Relaxed structures from a DFT study of an O vacancy holding one H in amorphous InGaZnO4 of low density (5.53 g/cm³)

They can include metastable forms and reference structures, such as a clean host or a free molecule. Learned potentials proposed many of the starting structures, and made any amorphous part.

A periodic cell (Ga24HIn24O95Zn24, charge +1), relaxed in HSE06:
168
Lattice="13.157 0 0 0 13.157 0 0 0 13.157" pbc="T T T"
O 0.327 1.899 0.013
O 10.462 9.845 0.174
In 4.905 8.434 0.322
Zn 3.545 12.916 0.307
O 8.785 4.867 0.374
Zn 0.344 13.063 0.351
O 6.471 1.647 0.632
Ga 9.457 13.146 0.578
O 2.586 4.799 0.653
In 2.276 10.15 0.664
O 3.297 1.591 0.833
In 7.895 3.087 0.825
In 6.279 11.518 0.813
Zn 4.923 2.751 0.868
O 10.787 6.896 0.881
Zn 9.467 8.358 1.09
Ga 12.049 10.183 1.104
In 6.927 6.206 1.151
O 3.219 8.463 1.418
O 4.127 11.415 1.382
O 0.714 6.395 1.612
O 12.399 11.933 1.573
O 5.999 4.367 1.685
In 10.522 4.802 1.667
Ga 0.052 2.447 1.823
O 11.513 2.945 2.03
O 5.928 7.859 2.142
O 9.752 0.29 2.292
Zn 12.283 7.186 2.296
O 0.88 0.874 2.423
Ga 1.91 5.284 2.469
O 1.497 10.574 2.515
O 1.328 3.513 2.625
O 11.907 9.094 2.615
O 7.004 11.23 2.625
O 8.914 3.505 2.746
O 8.205 6.344 2.725
Zn 2.568 1.979 2.752
Zn 10.194 2.023 3.039
O 9.104 9.05 2.958
O 3.608 5.799 3.147
O 4.363 2.802 3.172
Ga 4.954 4.542 3.236
O 11.464 5.655 3.337
In 4.054 7.99 3.283
Zn 3.776 11.757 3.27
In 0.449 12.2 3.262
In 7.488 8.055 3.767
O 4.988 0.018 3.869
Ga 10.63 9.463 3.89
Zn 9.647 12.558 3.95
Ga 6.569 12.218 4.038
O 2.07 8.034 4.119
In 8.18 4.951 4.227
Ga 1.871 9.866 4.181
O 3.752 10.012 4.193
O 2.209 12.204 4.439
Ga 4.655 1.655 4.628
O 1.113 5.408 4.585
O 7.985 0.041 4.658
O 5.997 4.958 4.713
Ga 12.412 4.978 4.739
O 5.652 8.161 4.819
O 10.597 11.158 4.799
O 10.411 1.369 4.889
O 2.761 1.748 5.002
O 0.312 10.384 5.028
O 12.874 3.224 5.286
O 8.291 6.787 5.357
Zn 1.679 3.537 5.53
Ga 1.879 6.867 5.49
O 10.901 8.635 5.514
O 6.394 11.14 5.505
O 0.028 0.286 5.617
In 8.418 1.712 5.714
O 5.995 2.093 5.734
Zn 5.01 9.875 5.663
Ga 1.967 0.256 5.759
Zn 5.393 6.552 5.795
Ga 11.942 1.752 5.878
O 8.336 3.726 5.881
Zn 12.338 11.728 5.927
O 11.62 5.725 6.221
O 3.503 6.655 6.334
Zn 12.71 9.039 6.256
In 9.96 7.021 6.531
In 6.391 3.854 6.725
H 2.68 4.008 6.666
O 0.692 7.608 6.681
Zn 10.001 10.28 6.658
Zn 6.974 12.265 6.881
O 11.837 10.63 7.432
O 8.064 0.747 7.506
O 4.363 10.295 7.518
O 2.604 13.058 7.494
O 11.367 1.645 7.594
O 5.884 5.744 7.563
O 8.449 11.184 7.714
In 12.972 6.08 7.827
O 9.395 8.756 7.81
O 6.707 8.405 7.912
O 8.903 5.889 8.149
Ga 4.067 12.018 8.163
O 5.648 12.956 8.174
In 3.544 5.992 8.273
Ga 7.251 6.667 8.434
O 6.509 3.021 8.588
O 11.376 7.171 8.611
Ga 7.961 9.677 8.646
Zn 9.165 12.772 8.634
O 0.766 2.585 8.746
Ga 5.122 9.079 8.671
Ga 12.069 2.746 8.834
O 1.543 5.72 8.766
Ga 6.763 1.216 8.876
O 11.748 4.545 8.856
In 1.526 0.763 9.181
Ga 10.398 5.703 9.215
Zn 12.18 11.43 9.172
Zn 10.678 8.807 9.282
O 3.958 7.84 9.351
O 3.81 4.368 9.479
Zn 1.831 4.023 9.647
O 0.583 12.26 9.801
O 6.226 9.922 9.92
O 10.528 12.296 9.851
O 3.629 11.785 9.969
O 8.199 0.664 10.166
O 7.178 6.892 10.267
In 5.458 3.555 10.393
O 8.924 9.62 10.365
O 5.704 1.443 10.506
O 1.429 9.276 10.522
O 11.747 9.829 10.523
O 11.532 2.3 10.558
Zn 4.188 0.343 10.805
O 2.619 1.405 10.814
Ga 2.887 8.194 10.838
Zn 1.861 11.239 10.83
In 10.143 0.942 11.048
O 10.04 6.004 10.986
Zn 5.002 10.797 11.254
In 7.374 8.675 11.398
O 1.084 4.05 11.483
Ga 13.06 8.922 11.474
O 7.1 3.862 11.593
In 8.112 5.585 11.633
In 10.175 10.92 11.566
O 12.746 7.129 11.708
O 2.684 6.629 11.777
In 7.054 0.748 11.993
Zn 12.482 3.185 11.955
O 3.676 9.459 11.977
O 4.279 3.668 12.223
O 5.234 12.524 12.272
Ga 11.229 6.307 12.354
In 2.323 2.687 12.479
O 10.785 12.699 12.511
Ga 3.886 5.443 12.648
O 6.259 9.808 12.731
O 1.883 12.008 12.742
O 9.052 1.629 12.814
In 0.932 5.797 12.757
O 5.369 6.496 12.826
O 8.095 7.479 12.946
O 8.036 12.215 12.946
O 11.971 4.74 12.998
O 0.263 9.61 13.143

A periodic cell (Ga24HIn24O95Zn24, charge +1), relaxed in r2SCAN:
168
Lattice="13.157 0 0 0 13.157 0 0 0 13.157" pbc="T T T"
O 0.377 1.96 0.008
O 0.281 9.636 0.03
O 10.481 9.886 0.191
Zn 3.668 12.871 0.339
O 8.816 4.897 0.358
In 4.926 8.456 0.391
Zn 0.424 13.094 0.387
O 6.523 1.619 0.631
O 2.615 4.756 0.597
Ga 9.564 13.15 0.551
O 3.402 1.593 0.685
Zn 5.009 2.788 0.719
In 2.287 10.181 0.693
In 7.953 3.079 0.771
O 10.821 6.922 0.893
In 6.396 11.547 0.877
Zn 9.486 8.373 1.058
Ga 12.056 10.253 1.127
In 6.969 6.201 1.153
O 3.203 8.48 1.477
O 4.268 11.426 1.501
O 5.991 4.365 1.648
O 0.753 6.401 1.568
O 12.47 11.985 1.611
In 10.529 4.82 1.692
Ga 0.076 2.49 1.824
O 11.52 2.931 2.01
O 5.933 7.844 2.19
O 9.742 0.206 2.302
Ga 2.007 5.302 2.313
Zn 12.337 7.218 2.269
O 0.987 0.94 2.36
Zn 2.683 1.952 2.485
O 11.944 9.112 2.618
O 1.64 10.765 2.592
O 8.924 3.508 2.7
O 1.388 3.551 2.728
O 8.248 6.334 2.742
O 7.264 11.494 2.707
O 9.065 9.042 2.898
Zn 10.171 1.959 2.983
O 4.324 2.808 3.131
O 3.6 5.806 3.138
Ga 4.956 4.543 3.2
O 11.522 5.714 3.327
In 4.013 8.003 3.346
Zn 3.567 11.778 3.348
In 0.439 12.341 3.38
Zn 9.068 12.13 3.588
In 7.468 8.041 3.79
O 4.857 0.087 3.858
Ga 10.599 9.376 3.856
O 1.948 7.945 4.085
Ga 6.372 12.257 4.108
In 8.174 4.927 4.228
Ga 1.72 9.773 4.164
O 3.588 10.011 4.319
Ga 4.627 1.743 4.647
O 2.185 12.575 4.552
O 5.971 4.965 4.693
O 10.282 11.051 4.706
Ga 12.355 4.999 4.779
O 5.597 8.19 4.845
O 7.862 13.079 4.831
O 10.156 1.676 4.859
Zn 1.511 3.336 4.859
O 1.085 5.293 4.906
O 0.213 10.446 4.978
O 12.709 3.176 5.089
O 12.505 0.209 5.168
O 2.909 2.093 5.356
O 8.214 6.801 5.397
O 10.904 8.583 5.492
O 6.242 11.105 5.51
Ga 1.864 6.853 5.557
In 8.267 1.744 5.67
O 6.035 2.134 5.704
H 0.172 0.316 5.76
Ga 11.641 1.894 5.835
Zn 5.429 6.56 5.797
Zn 4.876 9.845 5.756
Zn 11.921 11.624 5.753
O 8.319 3.799 5.929
Ga 2.143 0.489 6.062
O 11.557 5.693 6.265
O 3.517 6.574 6.317
Zn 12.684 9.092 6.304
In 9.925 7.006 6.546
Zn 9.873 10.2 6.597
O 0.692 7.683 6.709
In 6.401 3.892 6.769
Zn 7.107 12.252 6.778
O 11.751 10.6 7.393
O 8.17 0.796 7.511
O 3.078 0.009 7.634
O 11.366 1.665 7.598
O 5.882 5.783 7.596
O 4.37 10.234 7.614
O 8.495 11.181 7.703
In 12.987 6.096 7.81
O 9.374 8.723 7.83
O 6.731 8.415 7.926
O 8.911 5.865 8.18
In 3.635 6.048 8.321
Ga 4.303 11.966 8.285
O 5.934 12.789 8.282
Ga 7.287 6.694 8.455
O 6.567 2.984 8.595
O 1.614 5.682 8.636
O 11.402 7.205 8.612
Zn 9.285 12.811 8.553
O 0.802 2.656 8.699
Ga 5.177 9.057 8.746
Ga 7.976 9.708 8.686
Ga 12.121 2.777 8.811
Ga 6.869 1.167 8.895
O 11.795 4.582 8.886
In 1.571 0.772 8.969
Zn 12.243 11.448 9.097
Ga 10.433 5.734 9.227
Zn 10.721 8.859 9.252
O 3.849 4.324 9.411
O 4.012 7.834 9.441
Zn 1.874 4.024 9.592
O 0.659 12.256 9.715
O 10.594 12.307 9.805
O 6.293 9.916 9.977
O 3.759 11.71 10.075
O 8.273 0.654 10.182
O 7.169 6.894 10.291
In 5.5 3.514 10.361
O 8.976 9.623 10.373
O 5.736 1.405 10.507
O 11.591 2.33 10.537
O 11.791 9.87 10.506
O 1.474 9.325 10.565
O 2.622 1.367 10.711
Zn 4.2 0.332 10.825
Zn 1.915 11.311 10.815
Ga 2.917 8.241 10.897
In 10.221 0.949 11.013
O 10.053 6.044 10.992
Zn 5.073 10.793 11.335
O 1.104 4.074 11.415
In 7.422 8.687 11.437
Ga 13.083 8.976 11.491
O 7.125 3.818 11.632
In 8.126 5.568 11.615
In 10.205 10.954 11.552
O 12.755 7.173 11.689
O 2.702 6.631 11.762
Zn 12.503 3.216 11.935
In 7.116 0.712 11.983
O 3.716 9.468 12.062
O 4.302 3.686 12.153
In 2.34 2.647 12.341
O 5.322 12.523 12.327
Ga 11.242 6.342 12.357
O 10.906 12.719 12.494
Ga 3.922 5.455 12.604
In 0.931 5.8 12.686
O 9.136 1.628 12.808
O 5.388 6.518 12.839
O 6.32 9.82 12.813
O 1.963 12.036 12.768
O 8.153 12.172 12.925
O 12.011 4.768 12.986
O 8.135 7.483 12.968

A periodic cell (Ga24HIn24O95Zn24, charge +1), relaxed in HSE06:
168
Lattice="13.157 0 0 0 13.157 0 0 0 13.157" pbc="T T T"
O 0.288 9.65 0.037
O 10.494 9.887 0.191
Zn 3.679 12.886 0.331
O 8.82 4.884 0.352
In 4.92 8.454 0.392
Zn 0.459 13.101 0.407
O 6.516 1.666 0.604
O 2.629 4.779 0.594
Ga 9.521 13.149 0.561
O 3.4 1.616 0.653
Zn 5.003 2.828 0.667
In 2.287 10.198 0.706
In 7.961 3.081 0.773
O 10.812 6.897 0.885
In 6.371 11.535 0.898
In 6.943 6.199 1.141
Zn 9.497 8.366 1.056
Ga 12.064 10.257 1.139
O 3.217 8.519 1.488
O 4.269 11.455 1.514
O 5.965 4.381 1.64
O 0.759 6.404 1.558
O 12.491 11.984 1.621
In 10.533 4.803 1.686
Ga 0.084 2.504 1.803
O 11.527 2.927 2
O 5.92 7.838 2.186
O 9.747 0.205 2.303
O 0.997 0.953 2.333
Ga 2.016 5.311 2.299
Zn 12.329 7.202 2.257
Zn 2.692 1.992 2.452
O 11.915 9.101 2.612
O 1.637 10.768 2.597
O 8.925 3.511 2.689
O 1.383 3.566 2.716
O 8.199 6.303 2.735
O 7.245 11.52 2.72
O 9.05 9.008 2.906
Zn 10.176 1.959 2.985
O 3.596 5.816 3.14
O 4.309 2.824 3.16
Ga 4.947 4.548 3.198
O 11.525 5.693 3.316
In 4.016 8.013 3.345
Zn 3.579 11.797 3.376
In 0.468 12.367 3.372
Zn 9.059 12.141 3.593
In 7.459 8.003 3.777
O 4.864 0.112 3.871
Ga 10.58 9.363 3.859
O 1.977 7.958 4.111
Ga 6.375 12.292 4.124
In 8.155 4.911 4.222
Ga 1.738 9.785 4.168
O 3.6 10.017 4.318
O 2.177 12.591 4.552
Ga 4.606 1.755 4.672
O 5.966 4.965 4.684
O 10.272 11.036 4.7
Ga 12.352 5.002 4.782
O 5.603 8.176 4.837
O 7.87 13.098 4.844
O 10.149 1.717 4.868
Zn 1.507 3.341 4.875
O 1.075 5.299 4.927
O 0.228 10.428 4.984
O 12.491 0.203 5.146
O 12.703 3.185 5.098
O 2.896 2.093 5.371
O 8.241 6.788 5.368
O 10.896 8.582 5.497
O 6.223 11.147 5.524
Ga 1.864 6.853 5.566
In 8.275 1.744 5.7
O 6.027 2.146 5.711
Zn 4.895 9.847 5.749
Zn 11.93 11.603 5.716
H 0.135 0.302 5.759
Ga 11.644 1.893 5.833
Zn 5.413 6.544 5.796
O 8.297 3.794 5.918
Ga 2.104 0.49 6.091
O 11.555 5.716 6.257
O 3.512 6.568 6.335
Zn 12.689 9.088 6.302
In 9.918 7.004 6.539
Zn 9.889 10.191 6.609
O 0.689 7.673 6.715
In 6.399 3.885 6.776
Zn 7.115 12.249 6.803
O 11.754 10.61 7.383
O 8.174 0.793 7.529
O 3.144 0 7.615
O 11.356 1.67 7.589
O 5.9 5.773 7.594
O 4.402 10.214 7.62
O 8.499 11.159 7.718
In 12.979 6.09 7.805
O 9.393 8.711 7.844
O 6.751 8.407 7.946
O 8.922 5.876 8.177
In 3.615 6.051 8.326
Ga 4.328 11.948 8.278
O 5.96 12.768 8.328
Ga 7.292 6.683 8.465
O 6.563 2.974 8.591
O 1.604 5.665 8.607
O 11.423 7.189 8.643
Zn 9.263 12.786 8.585
Ga 7.996 9.688 8.704
O 0.773 2.638 8.751
Ga 12.101 2.764 8.818
Ga 5.194 9.043 8.758
In 1.572 0.756 8.88
Ga 6.873 1.165 8.91
O 11.781 4.568 8.853
Zn 12.251 11.466 9.083
Ga 10.437 5.724 9.224
Zn 10.745 8.845 9.256
O 3.857 4.33 9.388
O 4.011 7.83 9.437
Zn 1.87 4.014 9.574
O 0.674 12.264 9.691
O 10.601 12.306 9.821
O 6.3 9.892 9.996
O 3.775 11.692 10.065
O 8.269 0.647 10.204
In 5.499 3.522 10.344
O 7.202 6.907 10.296
O 8.979 9.625 10.397
O 5.742 1.421 10.517
O 11.534 2.346 10.542
O 11.81 9.859 10.51
O 1.482 9.326 10.578
O 2.617 1.344 10.659
Zn 4.208 0.329 10.773
Zn 1.923 11.324 10.795
Ga 2.924 8.245 10.898
In 10.204 0.943 11.032
O 10.069 6.013 10.994
Zn 5.076 10.792 11.342
O 1.121 4.073 11.418
In 7.425 8.691 11.452
Ga 13.099 8.973 11.506
In 10.248 10.934 11.543
O 7.098 3.876 11.607
In 8.143 5.58 11.619
O 2.693 6.635 11.75
O 12.765 7.176 11.718
Zn 12.514 3.208 11.916
In 7.094 0.706 11.995
O 4.277 3.701 12.115
O 3.725 9.457 12.066
In 2.342 2.613 12.282
O 5.312 12.524 12.323
Ga 11.256 6.323 12.355
O 10.846 12.703 12.497
Ga 3.913 5.462 12.584
In 0.941 5.789 12.686
O 9.122 1.628 12.816
O 5.369 6.529 12.84
O 6.322 9.81 12.835
O 1.977 12.033 12.772
O 12.031 4.761 12.982
O 8.123 7.474 12.969
O 8.09 12.201 12.972
O 0.39 1.963 13.151
